Relaxed point defects in InPd (Pm-3m)

Each is one defect in a periodic cell, named by the atoms that it adds and removes. Nearby atoms may have rearranged, and its site needn't be the most stable one. Unless it was free, the lattice is the bulk crystal's, which may come from another functional.

One Pd vacancy (In27Pd26), relaxed in r2SCAN:
53
Lattice="9.8018 0 0 0 9.8018 0 0 0 9.8018" pbc="T T T"
In 0.041 0.041 0.041
In 3.227 0.041 0.041
In 0.041 3.227 0.041
In 3.227 3.227 0.041
In 6.535 6.535 0.04
Pd 4.939 1.634 1.634
Pd 8.13 1.634 1.634
Pd 1.634 4.939 1.634
Pd 4.863 4.863 1.634
Pd 8.206 4.863 1.634
Pd 1.634 8.13 1.634
Pd 4.863 8.206 1.634
Pd 8.206 8.206 1.634
In 0.041 0.041 3.227
In 3.227 0.041 3.227
In 0.041 3.227 3.227
In 3.227 3.227 3.227
In 6.535 6.535 3.228
In 6.535 3.284 3.284
In 3.284 6.535 3.284
In 9.785 6.535 3.284
In 6.535 9.785 3.284
Pd 1.634 1.634 4.939
Pd 4.863 1.634 4.863
Pd 8.206 1.634 4.863
Pd 1.634 4.863 4.863
Pd 4.913 4.913 4.913
Pd 8.156 4.913 4.913
Pd 1.634 8.206 4.863
Pd 4.913 8.156 4.913
Pd 8.156 8.156 4.913
In 6.535 0.04 6.535
In 6.535 3.228 6.535
In 3.284 3.284 6.535
In 9.785 3.284 6.535
In 0.04 6.535 6.535
In 3.228 6.535 6.535
In 6.535 6.535 6.535
In 3.284 9.785 6.535
In 9.785 9.785 6.535
Pd 1.634 1.634 8.13
Pd 4.863 1.634 8.206
Pd 8.206 1.634 8.206
Pd 1.634 4.863 8.206
Pd 4.913 4.913 8.156
Pd 8.156 4.913 8.156
Pd 1.634 8.206 8.206
Pd 4.913 8.156 8.156
Pd 8.156 8.156 8.156
In 6.535 3.284 9.785
In 3.284 6.535 9.785
In 9.785 6.535 9.785
In 6.535 9.785 9.785

One In vacancy (In26Pd27), relaxed in r2SCAN:
53
Lattice="9.8018 0 0 0 9.8018 0 0 0 9.8018" pbc="T T T"
In 3.134 0 0
In 6.668 0 0
In 0 3.134 0
In 3.273 3.273 0
In 6.529 3.273 0
In 3.273 6.529 0
In 6.529 6.529 0
In 0 6.668 0
Pd 4.901 1.597 1.597
Pd 1.597 4.901 1.597
Pd 4.901 4.901 1.65
Pd 8.204 4.901 1.597
Pd 4.901 8.204 1.597
Pd 1.677 1.677 1.677
Pd 8.124 1.677 1.677
Pd 1.677 8.124 1.677
Pd 8.124 8.124 1.677
In 0 0 3.134
In 3.273 0 3.273
In 6.529 0 3.273
In 0 3.273 3.273
In 3.268 3.268 3.268
In 6.533 3.268 3.268
In 0 6.529 3.273
In 3.268 6.533 3.268
In 6.533 6.533 3.268
Pd 1.597 1.597 4.901
Pd 4.901 1.65 4.901
Pd 8.204 1.597 4.901
Pd 1.65 4.901 4.901
Pd 4.901 4.901 4.901
Pd 8.152 4.901 4.901
Pd 1.597 8.204 4.901
Pd 4.901 8.152 4.901
Pd 8.204 8.204 4.901
In 3.273 0 6.529
In 6.529 0 6.529
In 0 3.273 6.529
In 3.268 3.268 6.533
In 6.533 3.268 6.533
In 0 6.529 6.529
In 3.268 6.533 6.533
In 6.533 6.533 6.533
In 0 0 6.668
Pd 1.677 1.677 8.124
Pd 8.124 1.677 8.124
Pd 1.677 8.124 8.124
Pd 8.124 8.124 8.124
Pd 4.901 1.597 8.204
Pd 1.597 4.901 8.204
Pd 4.901 4.901 8.152
Pd 8.204 4.901 8.204
Pd 4.901 8.204 8.204
